Relaxed structures from a DFT study of SiHMe3 adsorbed on bare Pt(111)

They can include metastable forms and reference structures, such as a clean host or a free molecule. Learned potentials proposed many of the starting structures, and made any amorphous part.

A slab (C3H10Pt64Si), relaxed in r2SCAN+rVV10 with the first 32 atoms held:
78
Lattice="11.1024 0 0 -5.5512 9.615 0 0 0 28" pbc="T T F"
Pt 0 1.603 5
Pt 2.776 1.603 5
Pt 5.551 1.603 5
Pt 8.327 1.603 5
Pt -1.388 4.006 5
Pt 1.388 4.006 5
Pt 4.163 4.006 5
Pt 6.939 4.006 5
Pt -2.776 6.41 5
Pt 0 6.41 5
Pt 2.776 6.41 5
Pt 5.551 6.41 5
Pt -4.163 8.814 5
Pt -1.388 8.814 5
Pt 1.388 8.814 5
Pt 4.163 8.814 5
Pt 1.388 0.801 7.266
Pt 4.163 0.801 7.266
Pt 6.939 0.801 7.266
Pt 9.715 0.801 7.266
Pt 0 3.205 7.266
Pt 2.776 3.205 7.266
Pt 5.551 3.205 7.266
Pt 8.327 3.205 7.266
Pt -1.388 5.609 7.266
Pt 1.388 5.609 7.266
Pt 4.163 5.609 7.266
Pt 6.939 5.609 7.266
Pt -2.776 8.012 7.266
Pt 0 8.012 7.266
Pt 2.776 8.012 7.266
Pt 5.551 8.012 7.266
Pt 0.004 0.002 9.501
Pt 5.552 -0.001 9.506
Pt -1.383 2.42 9.51
Pt 1.387 2.411 9.504
Pt 4.164 2.404 9.509
Pt 6.943 2.404 9.505
Pt -2.768 4.812 9.524
Pt 2.776 4.809 9.506
Pt 5.553 4.811 9.505
Pt -4.147 7.207 9.51
Pt 1.369 7.2 9.538
Pt 4.16 7.212 9.502
Pt -2.77 9.61 9.504
Pt 2.775 9.611 9.502
Pt -0.001 4.831 9.556
Pt -1.368 7.199 9.556
Pt 0.007 1.599 11.79
Pt 2.779 1.604 11.792
Pt 5.555 1.607 11.793
Pt 8.329 1.597 11.786
Pt -1.385 3.956 11.829
Pt 1.413 3.99 11.787
Pt 4.169 4.007 11.793
Pt 6.92 3.995 11.784
Pt -2.818 6.437 11.828
Pt 2.798 6.414 11.79
Pt 5.548 6.414 11.786
Pt -4.162 8.821 11.79
Pt -1.39 8.843 11.789
Pt 1.403 8.832 11.788
Pt 4.175 8.82 11.785
Pt 0.074 6.454 12.041
H -1.453 5.568 12.669
Si 0.381 6.636 14.381
H 2.832 7.129 14.561
H 1.894 8.627 14.55
H 1.38 4.372 14.675
H -1.227 8.516 14.687
H -0.38 4.3 14.829
H -2.053 6.962 14.844
C 1.904 7.593 14.906
C 0.503 4.897 15.067
C -1.13 7.498 15.077
H 1.923 7.614 16.003
H 0.601 4.951 16.157
H -1.032 7.561 16.167

A slab (C3H10Pt64Si), relaxed in r2SCAN+rVV10 with the first 32 atoms held:
78
Lattice="11.1024 0 0 -5.5512 9.615 0 0 0 28" pbc="T T F"
Pt 0 1.603 5
Pt 2.776 1.603 5
Pt 5.551 1.603 5
Pt 8.327 1.603 5
Pt -1.388 4.006 5
Pt 1.388 4.006 5
Pt 4.163 4.006 5
Pt 6.939 4.006 5
Pt -2.776 6.41 5
Pt 0 6.41 5
Pt 2.776 6.41 5
Pt 5.551 6.41 5
Pt -4.163 8.814 5
Pt -1.388 8.814 5
Pt 1.388 8.814 5
Pt 4.163 8.814 5
Pt 1.388 0.801 7.266
Pt 4.163 0.801 7.266
Pt 6.939 0.801 7.266
Pt 9.715 0.801 7.266
Pt 0 3.205 7.266
Pt 2.776 3.205 7.266
Pt 5.551 3.205 7.266
Pt 8.327 3.205 7.266
Pt -1.388 5.609 7.266
Pt 1.388 5.609 7.266
Pt 4.163 5.609 7.266
Pt 6.939 5.609 7.266
Pt -2.776 8.012 7.266
Pt 0 8.012 7.266
Pt 2.776 8.012 7.266
Pt 5.551 8.012 7.266
Pt -1.385 2.406 9.502
Pt 1.386 2.406 9.501
Pt 4.162 2.4 9.505
Pt 6.941 2.4 9.505
Pt -2.775 4.806 9.506
Pt 0 4.829 9.538
Pt 2.775 4.806 9.507
Pt 5.551 4.807 9.509
Pt -4.156 7.208 9.504
Pt 4.157 7.208 9.504
Pt -2.764 9.602 9.51
Pt 0 9.606 9.524
Pt 2.765 9.602 9.509
Pt 5.552 9.61 9.501
Pt -1.367 7.2 9.556
Pt 1.368 7.2 9.556
Pt 0 1.589 11.785
Pt 2.77 1.602 11.786
Pt 5.552 1.624 11.784
Pt 8.333 1.602 11.786
Pt -1.395 3.984 11.789
Pt 1.396 3.983 11.787
Pt 4.166 4 11.793
Pt 6.937 4 11.793
Pt -2.801 6.395 11.788
Pt 2.803 6.396 11.789
Pt 5.552 6.405 11.792
Pt -4.169 8.808 11.79
Pt -1.432 8.836 11.829
Pt 1.433 8.836 11.827
Pt 4.17 8.809 11.79
Pt 0.002 6.323 12.041
H -0.003 8.088 12.669
Si 0.018 5.963 14.381
H 0.986 3.658 14.548
H -0.781 3.595 14.56
H -2.439 6.233 14.691
H 2.452 6.412 14.671
H -1.621 7.793 14.832
H 1.524 7.904 14.849
C 0.085 4.167 14.905
C -1.544 6.731 15.075
C 1.525 6.835 15.072
H 0.098 4.139 16.002
H -1.539 6.625 16.166
H 1.54 6.71 16.161

A slab (C3H10Pt64Si), relaxed in r2SCAN+rVV10 with the first 32 atoms held:
78
Lattice="11.1024 0 0 -5.5512 9.615 0 0 0 28" pbc="T T F"
Pt 0 1.603 5
Pt 2.776 1.603 5
Pt 5.551 1.603 5
Pt 8.327 1.603 5
Pt -1.388 4.006 5
Pt 1.388 4.006 5
Pt 4.163 4.006 5
Pt 6.939 4.006 5
Pt -2.776 6.41 5
Pt 0 6.41 5
Pt 2.776 6.41 5
Pt 5.551 6.41 5
Pt -4.163 8.814 5
Pt -1.388 8.814 5
Pt 1.388 8.814 5
Pt 4.163 8.814 5
Pt 1.388 0.801 7.266
Pt 4.163 0.801 7.266
Pt 6.939 0.801 7.266
Pt 9.715 0.801 7.266
Pt 0 3.205 7.266
Pt 2.776 3.205 7.266
Pt 5.551 3.205 7.266
Pt 8.327 3.205 7.266
Pt -1.388 5.609 7.266
Pt 1.388 5.609 7.266
Pt 4.163 5.609 7.266
Pt 6.939 5.609 7.266
Pt -2.776 8.012 7.266
Pt 0 8.012 7.266
Pt 2.776 8.012 7.266
Pt 5.551 8.012 7.266
Pt 11.099 0 9.502
Pt 1.392 2.406 9.501
Pt 4.169 2.399 9.504
Pt 6.94 2.403 9.506
Pt 9.714 2.4 9.502
Pt -2.772 4.807 9.505
Pt 0.005 4.823 9.509
Pt 2.774 4.814 9.504
Pt 5.552 4.807 9.509
Pt -4.161 7.214 9.505
Pt -1.381 7.215 9.524
Pt 4.164 7.212 9.507
Pt -2.759 9.611 9.51
Pt 2.757 9.604 9.538
Pt 1.387 7.234 9.556
Pt 0.02 9.602 9.556
Pt 0.011 1.609 11.785
Pt 2.777 1.61 11.79
Pt 5.55 1.632 11.788
Pt 8.342 1.62 11.789
Pt -1.385 4 11.786
Pt 1.395 4.003 11.79
Pt 4.167 4.008 11.792
Pt 6.943 4.01 11.793
Pt -2.795 6.398 11.784
Pt 0.002 6.359 11.828
Pt 2.801 6.393 11.789
Pt 5.558 6.41 11.794
Pt -4.166 8.818 11.786
Pt -1.43 8.841 11.829
Pt 4.187 8.817 11.788
Pt 1.463 8.855 12.041
H -0.068 7.976 12.669
Si 1.776 9.029 14.381
H 4.258 9.337 14.55
H 8.984 1.286 14.561
H 5.872 1.414 14.676
H 2.594 6.695 14.686
H 0.836 6.761 14.845
H -0.626 9.545 14.83
C 8.919 0.25 14.906
C 5.885 0.393 15.068
C 1.763 7.29 15.077
H 8.947 0.255 16.003
H 5.981 0.45 16.158
H 1.867 7.342 16.167

A slab (C3H10Pt64Si), relaxed in r2SCAN+rVV10 with the first 32 atoms held:
78
Lattice="11.1024 0 0 -5.5512 9.615 0 0 0 28" pbc="T T F"
Pt 0 1.603 5
Pt 2.776 1.603 5
Pt 5.551 1.603 5
Pt 8.327 1.603 5
Pt -1.388 4.006 5
Pt 1.388 4.006 5
Pt 4.163 4.006 5
Pt 6.939 4.006 5
Pt -2.776 6.41 5
Pt 0 6.41 5
Pt 2.776 6.41 5
Pt 5.551 6.41 5
Pt -4.163 8.814 5
Pt -1.388 8.814 5
Pt 1.388 8.814 5
Pt 4.163 8.814 5
Pt 1.388 0.801 7.266
Pt 4.163 0.801 7.266
Pt 6.939 0.801 7.266
Pt 9.715 0.801 7.266
Pt 0 3.205 7.266
Pt 2.776 3.205 7.266
Pt 5.551 3.205 7.266
Pt 8.327 3.205 7.266
Pt -1.388 5.609 7.266
Pt 1.388 5.609 7.266
Pt 4.163 5.609 7.266
Pt 6.939 5.609 7.266
Pt -2.776 8.012 7.266
Pt 0 8.012 7.266
Pt 2.776 8.012 7.266
Pt 5.551 8.012 7.266
Pt 5.55 0 9.509
Pt 8.327 0 9.509
Pt -1.388 2.402 9.509
Pt 1.388 2.404 9.508
Pt 4.163 2.402 9.509
Pt 6.939 2.403 9.51
Pt -2.776 4.808 9.509
Pt 0 4.807 9.512
Pt 2.775 4.807 9.512
Pt 5.551 4.808 9.509
Pt -4.164 7.212 9.508
Pt -1.388 7.211 9.508
Pt 1.388 7.21 9.512
Pt 4.163 7.21 9.508
Pt -5.55 9.614 9.508
Pt -2.777 9.614 9.508
Pt -0.003 1.598 11.789
Pt 2.778 1.598 11.789
Pt 5.551 1.602 11.792
Pt 8.325 1.602 11.792
Pt -1.395 4.001 11.79
Pt 1.387 3.998 11.794
Pt 4.169 4.002 11.79
Pt 6.938 4.004 11.792
Pt -2.781 6.408 11.789
Pt -0.007 6.412 11.794
Pt 2.781 6.412 11.795
Pt 5.555 6.408 11.79
Pt -4.164 8.813 11.791
Pt -1.39 8.817 11.789
Pt 1.387 8.82 11.79
Pt 4.164 8.817 11.789
H 1.391 3.85 14.082
H -0.143 6.466 14.082
H 2.889 6.489 14.075
C 1.397 3.839 15.191
C -0.153 6.473 15.191
C 2.903 6.498 15.184
H 0.516 3.273 15.503
H 2.291 3.289 15.495
H -1.075 5.975 15.499
H 3.835 6.018 15.49
H -0.202 7.519 15.499
H 2.934 7.547 15.488
Si 1.384 5.604 15.805
H 1.388 5.606 17.298

A slab (C3H10Pt64Si), relaxed in rev-vdW-DF2 with the first 32 atoms held:
78
Lattice="11.1835 0 0 -5.5917 9.6852 0 0 0 28.2044" pbc="T T F"
Pt 0 1.615 5.037
Pt 2.796 1.615 5.037
Pt 5.591 1.615 5.037
Pt 8.388 1.615 5.037
Pt -1.398 4.035 5.037
Pt 1.398 4.035 5.037
Pt 4.193 4.035 5.037
Pt 6.99 4.035 5.037
Pt -2.796 6.457 5.037
Pt 0 6.457 5.037
Pt 2.796 6.457 5.037
Pt 5.592 6.457 5.037
Pt -4.193 8.878 5.037
Pt -1.398 8.878 5.037
Pt 1.398 8.878 5.037
Pt 4.193 8.878 5.037
Pt 1.398 0.807 7.319
Pt 4.193 0.807 7.319
Pt 6.99 0.807 7.319
Pt 9.786 0.807 7.319
Pt 0 3.228 7.319
Pt 2.796 3.228 7.319
Pt 5.592 3.228 7.319
Pt 8.388 3.228 7.319
Pt -1.398 5.65 7.319
Pt 1.398 5.65 7.319
Pt 4.193 5.65 7.319
Pt 6.99 5.65 7.319
Pt -2.796 8.07 7.319
Pt 0 8.07 7.319
Pt 2.796 8.07 7.319
Pt 5.592 8.07 7.319
Pt 2.795 -0.001 9.577
Pt 5.591 0 9.578
Pt 8.388 0 9.578
Pt -1.398 2.42 9.578
Pt 1.398 2.422 9.577
Pt 4.194 2.42 9.578
Pt 6.99 2.421 9.579
Pt -2.796 4.843 9.578
Pt 0.001 4.843 9.581
Pt 2.795 4.843 9.581
Pt 5.592 4.843 9.578
Pt -4.194 7.265 9.577
Pt -1.397 7.263 9.577
Pt 1.398 7.263 9.581
Pt 4.193 7.263 9.578
Pt -5.591 9.684 9.577
Pt -0.002 1.611 11.872
Pt 2.798 1.611 11.872
Pt 5.592 1.614 11.875
Pt 8.387 1.614 11.875
Pt -1.403 4.032 11.872
Pt 1.398 4.029 11.879
Pt 4.199 4.032 11.872
Pt 6.99 4.034 11.875
Pt -2.799 6.456 11.872
Pt -0.005 6.459 11.879
Pt 2.801 6.459 11.879
Pt 5.595 6.456 11.872
Pt -4.194 8.878 11.874
Pt -1.399 8.881 11.872
Pt 1.398 8.883 11.872
Pt 4.195 8.881 11.872
H 1.375 3.887 14.235
H -0.123 6.544 14.233
H 2.926 6.513 14.236
C -0.133 6.553 15.349
C 1.371 3.876 15.351
C 2.937 6.517 15.351
H 0.47 3.326 15.662
H 2.256 3.304 15.668
H 3.863 6.011 15.664
H -1.071 6.072 15.665
H -0.158 7.607 15.661
H 2.989 7.569 15.667
Si 1.391 5.648 15.972
H 1.39 5.649 17.473

A slab (C3H10Pt64Si), relaxed in vdW-DF2 with the first 32 atoms held:
78
Lattice="11.6431 0 0 -5.8215 10.0832 0 0 0 29.3636" pbc="T T F"
Pt 0 1.681 5.243
Pt 2.911 1.681 5.243
Pt 5.821 1.681 5.243
Pt 8.732 1.681 5.243
Pt -1.456 4.201 5.243
Pt 1.456 4.201 5.243
Pt 4.366 4.201 5.243
Pt 7.277 4.201 5.243
Pt -2.911 6.722 5.243
Pt 0 6.722 5.243
Pt 2.911 6.722 5.243
Pt 5.821 6.722 5.243
Pt -4.366 9.243 5.243
Pt -1.456 9.243 5.243
Pt 1.456 9.243 5.243
Pt 4.366 9.243 5.243
Pt 1.456 0.84 7.62
Pt 4.366 0.84 7.62
Pt 7.277 0.84 7.62
Pt 10.188 0.84 7.62
Pt 0 3.361 7.62
Pt 2.911 3.361 7.62
Pt 5.821 3.361 7.62
Pt 8.732 3.361 7.62
Pt -1.456 5.882 7.62
Pt 1.456 5.882 7.62
Pt 4.366 5.882 7.62
Pt 7.277 5.882 7.62
Pt -2.911 8.402 7.62
Pt 0 8.402 7.62
Pt 2.911 8.402 7.62
Pt 5.821 8.402 7.62
Pt 5.821 0 9.971
Pt 8.733 0 9.971
Pt -1.455 2.52 9.971
Pt 1.455 2.519 9.969
Pt 4.366 2.519 9.971
Pt 7.277 2.52 9.972
Pt -2.912 5.042 9.971
Pt 0 5.041 9.971
Pt 2.911 5.041 9.971
Pt 5.822 5.042 9.971
Pt -4.366 7.563 9.971
Pt -1.457 7.563 9.97
Pt 1.455 7.562 9.971
Pt 4.367 7.563 9.97
Pt -5.821 10.082 9.971
Pt -2.912 10.082 9.971
Pt -0.002 1.677 12.371
Pt 2.913 1.678 12.371
Pt 5.822 1.68 12.374
Pt 8.731 1.68 12.374
Pt -1.46 4.198 12.37
Pt 1.455 4.195 12.366
Pt 4.371 4.198 12.37
Pt 7.277 4.2 12.374
Pt -2.914 6.721 12.371
Pt -0.005 6.724 12.366
Pt 2.915 6.724 12.367
Pt 5.824 6.721 12.371
Pt -4.366 9.242 12.373
Pt -1.456 9.245 12.371
Pt 1.455 9.248 12.37
Pt 4.367 9.245 12.371
H 1.428 4.06 15.001
H -0.107 6.799 15.001
H 3.031 6.759 15.004
C 1.423 4.08 16.101
C 3.015 6.744 16.104
C -0.088 6.791 16.101
H 0.527 3.547 16.432
H 2.297 3.518 16.442
H 3.924 6.234 16.435
H -1.012 6.314 16.439
H -0.102 7.832 16.435
H 3.064 7.781 16.445
Si 1.449 5.871 16.717
H 1.448 5.87 18.206

A slab (C3H10Pt64Si), relaxed in rev-vdW-DF2 with the first 32 atoms held:
78
Lattice="11.1835 0 0 -5.5917 9.6852 0 0 0 28.2044" pbc="T T F"
Pt 0 1.615 5.037
Pt 2.796 1.615 5.037
Pt 5.591 1.615 5.037
Pt 8.388 1.615 5.037
Pt -1.398 4.035 5.037
Pt 1.398 4.035 5.037
Pt 4.193 4.035 5.037
Pt 6.99 4.035 5.037
Pt -2.796 6.457 5.037
Pt 0 6.457 5.037
Pt 2.796 6.457 5.037
Pt 5.592 6.457 5.037
Pt -4.193 8.878 5.037
Pt -1.398 8.878 5.037
Pt 1.398 8.878 5.037
Pt 4.193 8.878 5.037
Pt 1.398 0.807 7.319
Pt 4.193 0.807 7.319
Pt 6.99 0.807 7.319
Pt 9.786 0.807 7.319
Pt 0 3.228 7.319
Pt 2.796 3.228 7.319
Pt 5.592 3.228 7.319
Pt 8.388 3.228 7.319
Pt -1.398 5.65 7.319
Pt 1.398 5.65 7.319
Pt 4.193 5.65 7.319
Pt 6.99 5.65 7.319
Pt -2.796 8.07 7.319
Pt 0 8.07 7.319
Pt 2.796 8.07 7.319
Pt 5.592 8.07 7.319
Pt 0.004 0.002 9.571
Pt -1.393 2.435 9.578
Pt 1.397 2.428 9.573
Pt 4.195 2.421 9.578
Pt 6.994 2.421 9.574
Pt -2.788 4.847 9.592
Pt 2.796 4.844 9.575
Pt 5.594 4.846 9.574
Pt -0.001 4.865 9.623
Pt -4.179 7.261 9.578
Pt -1.378 7.251 9.623
Pt 1.379 7.253 9.607
Pt 4.191 7.264 9.571
Pt -2.791 9.68 9.573
Pt 0.002 9.684 9.575
Pt 2.795 9.681 9.571
Pt 0.007 1.611 11.873
Pt 2.8 1.616 11.874
Pt 5.596 1.618 11.876
Pt 8.39 1.609 11.87
Pt -1.395 3.985 11.906
Pt 1.423 4.02 11.87
Pt 4.2 4.035 11.876
Pt 6.971 4.024 11.867
Pt -2.837 6.484 11.908
Pt 2.818 6.459 11.87
Pt 5.59 6.461 11.87
Pt -4.193 8.885 11.873
Pt -1.397 8.907 11.869
Pt 1.412 8.894 11.872
Pt 4.204 8.884 11.867
Pt 0.076 6.499 12.132
H -1.464 5.615 12.762
Si 0.373 6.662 14.499
H 2.868 6.95 14.677
H 2.047 8.532 14.694
H 1.169 4.304 14.806
H -1.089 8.679 14.789
H -0.602 4.394 14.966
H -2.041 7.182 14.956
C 1.976 7.487 15.037
C 0.339 4.914 15.197
C -1.073 7.651 15.188
H 2 7.485 16.142
H 0.444 4.971 16.295
H -0.968 7.712 16.285

A slab (C3H10Pt64Si), relaxed in vdW-DF2 with the first 32 atoms held:
78
Lattice="11.6431 0 0 -5.8215 10.0832 0 0 0 29.3636" pbc="T T F"
Pt 0 1.681 5.243
Pt 2.911 1.681 5.243
Pt 5.821 1.681 5.243
Pt 8.732 1.681 5.243
Pt -1.456 4.201 5.243
Pt 1.456 4.201 5.243
Pt 4.366 4.201 5.243
Pt 7.277 4.201 5.243
Pt -2.911 6.722 5.243
Pt 0 6.722 5.243
Pt 2.911 6.722 5.243
Pt 5.821 6.722 5.243
Pt -4.366 9.243 5.243
Pt -1.456 9.243 5.243
Pt 1.456 9.243 5.243
Pt 4.366 9.243 5.243
Pt 1.456 0.84 7.62
Pt 4.366 0.84 7.62
Pt 7.277 0.84 7.62
Pt 10.188 0.84 7.62
Pt 0 3.361 7.62
Pt 2.911 3.361 7.62
Pt 5.821 3.361 7.62
Pt 8.732 3.361 7.62
Pt -1.456 5.882 7.62
Pt 1.456 5.882 7.62
Pt 4.366 5.882 7.62
Pt 7.277 5.882 7.62
Pt -2.911 8.402 7.62
Pt 0 8.402 7.62
Pt 2.911 8.402 7.62
Pt 5.821 8.402 7.62
Pt 0.002 0.001 9.962
Pt -1.45 2.539 9.97
Pt 1.449 2.531 9.963
Pt 4.365 2.52 9.968
Pt 7.282 2.519 9.963
Pt -2.9 5.048 9.99
Pt 2.905 5.044 9.966
Pt 5.823 5.047 9.963
Pt -0.005 5.075 10.033
Pt -1.429 7.542 10.034
Pt 1.421 7.543 10.013
Pt -4.348 7.557 9.97
Pt 4.356 7.562 9.963
Pt -2.905 10.072 9.963
Pt 0 10.077 9.965
Pt 2.906 10.075 9.962
Pt 0.005 1.674 12.37
Pt 2.909 1.679 12.367
Pt 5.822 1.68 12.369
Pt 8.731 1.669 12.366
Pt -1.453 4.129 12.412
Pt 1.481 4.184 12.364
Pt 4.366 4.202 12.369
Pt 7.243 4.181 12.356
Pt 2.93 6.729 12.368
Pt 5.811 6.727 12.366
Pt -2.973 6.76 12.411
Pt -4.369 9.25 12.37
Pt 4.375 9.248 12.366
Pt -1.458 9.274 12.365
Pt 1.471 9.257 12.367
Pt 0.113 6.788 12.785
H -1.532 5.836 13.153
Si 0.283 6.887 15.2
H 2.753 7.324 15.424
H 1.851 8.845 15.422
H 1.202 4.563 15.494
H -1.317 8.806 15.495
H -0.563 4.547 15.594
H -2.176 7.264 15.597
C 1.838 7.809 15.771
C 0.332 5.111 15.866
C -1.252 7.78 15.867
H 1.851 7.819 16.868
H 0.395 5.148 16.96
H -1.187 7.818 16.962
